Relaxed structures: Im-3m Li(111) on I4/mcm Zr2Si(101)

7 cells of Li(111) on 5 of Zr2Si(101), with [1-21] along [10-1]; the film is strained by −0.5% and −3.8% in the plane and +1.3% along its normal. The learned potential PET-MAD placed the film on the substrate, for up to three pairs of terminations. DFT then relaxed up to 6 Å on each side of the interface, with the rest of the substrate held and the rest of the film rigid, and the same atoms of each slab alone.

The interface (Li84Si30Zr60), relaxed in r2SCAN+rVV10:
174
Lattice="6.6733 5.2154 0 -13.5267 10.4308 0 0 0 38.4" pbc="T T F"
Zr 0.395 3.161 7.587
Zr -9.055 8.377 7.587
Zr -3.681 8.377 7.587
Zr 1.694 8.377 7.587
Zr -7.757 13.592 7.587
Si 0.421 0.385 7.8
Si -3.655 5.601 7.8
Si 1.72 5.601 7.8
Si -7.731 10.816 7.8
Si -2.356 10.816 7.8
Zr -6.328 6.293 8.284
Zr -0.954 6.293 8.284
Zr 4.421 6.293 8.284
Zr -10.404 11.508 8.284
Zr -5.03 11.508 8.284
Zr -2.208 3.783 9.489
Zr 3.167 3.783 9.489
Zr -11.659 8.998 9.489
Zr -6.284 8.998 9.489
Zr -0.91 8.998 9.489
Si -4.898 4.581 9.907
Si 0.476 4.581 9.907
Si 5.851 4.581 9.907
Si -8.974 9.796 9.907
Si -3.6 9.796 9.907
Zr 0.58 1.792 10.267
Zr -8.871 7.008 10.267
Zr -3.496 7.008 10.267
Zr 1.879 7.008 10.267
Zr -7.572 12.223 10.267
Zr -6.297 6.343 11.581
Zr -0.922 6.343 11.581
Zr 4.452 6.343 11.581
Zr -10.373 11.559 11.581
Zr -4.998 11.559 11.581
Si -0.828 3.555 11.962
Si 4.547 3.555 11.962
Si -10.279 8.771 11.962
Si -4.904 8.771 11.962
Si 0.471 8.771 11.962
Zr -3.517 4.331 12.347
Zr 1.858 4.331 12.347
Zr -7.593 9.546 12.347
Zr -2.218 9.546 12.347
Zr -6.294 14.762 12.347
Zr 0.564 1.757 13.644
Zr -8.894 6.972 13.65
Zr -3.522 6.972 13.644
Zr 1.856 6.972 13.641
Zr -7.588 12.188 13.65
Si -2.131 2.525 14.029
Si -6.214 7.743 14.036
Si -0.841 7.742 14.032
Si -10.279 12.956 14.033
Si -4.907 12.957 14.039
Zr -6.105 4.952 14.411
Zr -0.726 4.951 14.408
Zr 4.656 4.951 14.408
Zr -10.169 10.169 14.412
Zr -4.8 10.169 14.415
Zr -3.541 4.29 15.716
Zr 1.839 4.291 15.716
Zr -7.607 9.518 15.739
Zr -2.242 9.512 15.735
Zr -6.305 14.73 15.729
Si -7.505 6.717 16.089
Si -2.137 6.713 16.082
Si 3.244 6.713 16.079
Si -11.572 11.935 16.09
Si -6.195 11.937 16.1
Zr -0.743 2.287 16.474
Zr -4.827 7.505 16.473
Zr 0.547 7.502 16.463
Zr -8.89 12.726 16.482
Zr -3.519 12.727 16.486
Zr -6.129 4.953 17.749
Zr -0.737 4.96 17.735
Zr 4.656 4.968 17.73
Zr -10.168 10.193 17.76
Zr -4.813 10.182 17.787
Si -3.451 5.671 18.172
Si 1.948 5.681 18.159
Si -12.866 10.913 18.195
Si -7.497 10.925 18.22
Si -2.142 10.912 18.215
Zr -3.309 2.926 18.446
Zr -7.42 8.171 18.443
Zr -2.06 8.154 18.447
Zr 2.079 2.94 18.459
Zr -6.074 13.39 18.457
Li -0.646 2.169 19.544
Li -4.779 7.363 19.5
Li 0.614 7.363 19.458
Li -3.44 12.614 19.629
Li -8.793 12.652 19.585
Li -2.153 5.646 20.35
Li 3.229 5.65 20.35
Li -11.581 10.932 20.45
Li -0.876 11.016 20.495
Li -6.207 11.072 20.489
Li -4.766 4.652 20.628
Li 0.575 4.723 20.677
Li 5.942 4.78 20.718
Li -3.46 9.914 20.836
Li -8.85 10.079 20.759
Li -0.96 8.175 21.41
Li -6.326 8.524 21.431
Li -2.104 3.053 21.553
Li 3.233 3.152 21.665
Li -5.034 13.626 21.688
Li 1.638 7.27 22.113
Li -3.888 7.113 22.176
Li 0.61 2.165 22.366
Li -8.969 7.726 22.56
Li -7.605 12.728 22.565
Li -6.368 5.156 22.991
Li -1.239 5.674 22.988
Li 4.04 5.898 23.027
Li -4.764 10.968 23.332
Li -10.307 11.052 23.306
Li -3.678 3.988 23.686
Li 1.381 4.596 23.698
Li -6.979 15.435 23.729
Li -2.125 8.596 23.806
Li -6.274 7.797 24.008
Li -7.514 10.323 24.237
Li -4.831 13.997 24.612
Li -1.087 2.784 24.722
Li 3.84 3.359 24.721
Li 0.681 7.337 24.772
Li -2.068 11.144 24.816
Li -3.93 6.451 24.96
Li 1.492 1.738 25.798
Li -1.42 5.464 25.798
Li 3.373 6.209 25.798
Li -9.123 8.444 25.798
Li -4.331 9.189 25.798
Li 0.461 9.934 25.798
Li -7.243 12.914 25.798
Li -3.626 3.739 26.687
Li 1.167 4.484 26.687
Li 5.959 5.229 26.687
Li -6.537 7.464 26.687
Li -1.745 8.209 26.687
Li -9.448 11.189 26.687
Li -4.656 11.934 26.687
Li -1.041 2.758 27.815
Li 3.751 3.503 27.815
Li -3.953 6.484 27.815
Li 0.84 7.229 27.815
Li -11.656 9.464 27.815
Li -6.864 10.209 27.815
Li -2.072 10.954 27.815
Li 1.538 1.774 28.845
Li -6.165 4.754 28.845
Li -1.373 5.499 28.845
Li 3.419 6.244 28.845
Li -9.077 8.479 28.845
Li -4.285 9.224 28.845
Li -7.196 12.95 28.845
Li -3.578 3.779 29.545
Li 1.215 4.524 29.545
Li 6.007 5.269 29.545
Li -6.489 7.504 29.545
Li -1.697 8.249 29.545
Li -9.401 11.229 29.545
Li -4.608 11.974 29.545
Li -0.983 2.809 30.897
Li 3.809 3.554 30.897
Li -3.895 6.534 30.897
Li 0.897 7.279 30.897
Li -11.599 9.515 30.897
Li -6.806 10.26 30.897
Li -2.014 11.005 30.897

The strained slab of Im-3m Li(111) alone (Li84), relaxed in r2SCAN+rVV10:
84
Lattice="6.6733 5.2154 0 -13.5267 10.4308 0 0 0 25.6" pbc="T T F"
Li 1.354 1.673 7.176
Li -1.55 5.389 7.18
Li 3.239 6.142 7.177
Li -9.257 8.376 7.176
Li -4.46 9.119 7.17
Li 0.336 9.86 7.177
Li -7.379 12.854 7.179
Li -3.748 3.669 8.515
Li 1.051 4.419 8.513
Li 5.834 5.171 8.515
Li -6.657 7.397 8.506
Li -1.87 8.146 8.507
Li -9.579 11.126 8.51
Li -4.778 11.864 8.502
Li -1.154 2.703 9.205
Li 3.639 3.444 9.204
Li -4.068 6.419 9.201
Li 0.721 7.166 9.203
Li -11.777 9.398 9.198
Li -6.984 10.146 9.198
Li -2.185 10.894 9.198
Li 1.423 1.712 10.275
Li -1.488 5.441 10.275
Li 3.305 6.186 10.277
Li -9.195 8.418 10.272
Li -4.399 9.166 10.269
Li 0.392 9.907 10.274
Li -7.312 12.885 10.273
Li -3.687 3.725 11.359
Li 1.101 4.465 11.358
Li 5.899 5.203 11.359
Li -6.6 7.445 11.356
Li -1.812 8.186 11.359
Li -9.509 11.169 11.358
Li -4.721 11.915 11.358
Li -1.094 2.739 12.26
Li 3.693 3.491 12.26
Li -4.008 6.471 12.263
Li 0.787 7.217 12.26
Li -11.71 9.45 12.263
Li -6.92 10.193 12.26
Li -2.129 10.94 12.257
Li 1.492 1.766 13.332
Li -1.42 5.492 13.332
Li 3.373 6.237 13.332
Li -9.124 8.472 13.332
Li -4.331 9.217 13.332
Li 0.461 9.962 13.332
Li -7.243 12.942 13.332
Li -3.626 3.767 14.22
Li 1.167 4.512 14.22
Li 5.959 5.257 14.22
Li -6.537 7.492 14.22
Li -1.745 8.237 14.22
Li -9.448 11.217 14.22
Li -4.656 11.963 14.22
Li -1.041 2.786 15.349
Li 3.751 3.531 15.349
Li -3.953 6.512 15.349
Li 0.84 7.257 15.349
Li -11.657 9.492 15.349
Li -6.864 10.237 15.349
Li -2.072 10.982 15.349
Li 1.538 1.802 16.378
Li -6.165 4.782 16.378
Li -1.373 5.527 16.378
Li 3.419 6.272 16.378
Li -9.077 8.507 16.378
Li -4.285 9.252 16.378
Li -7.196 12.978 16.378
Li -3.578 3.807 17.078
Li 1.215 4.552 17.078
Li 6.007 5.297 17.078
Li -6.489 7.532 17.078
Li -1.697 8.277 17.078
Li -9.401 11.257 17.078
Li -4.608 12.002 17.078
Li -0.984 2.837 18.43
Li 3.809 3.582 18.43
Li -3.895 6.562 18.43
Li 0.897 7.307 18.43
Li -11.599 9.543 18.43
Li -6.806 10.288 18.43
Li -2.014 11.033 18.43
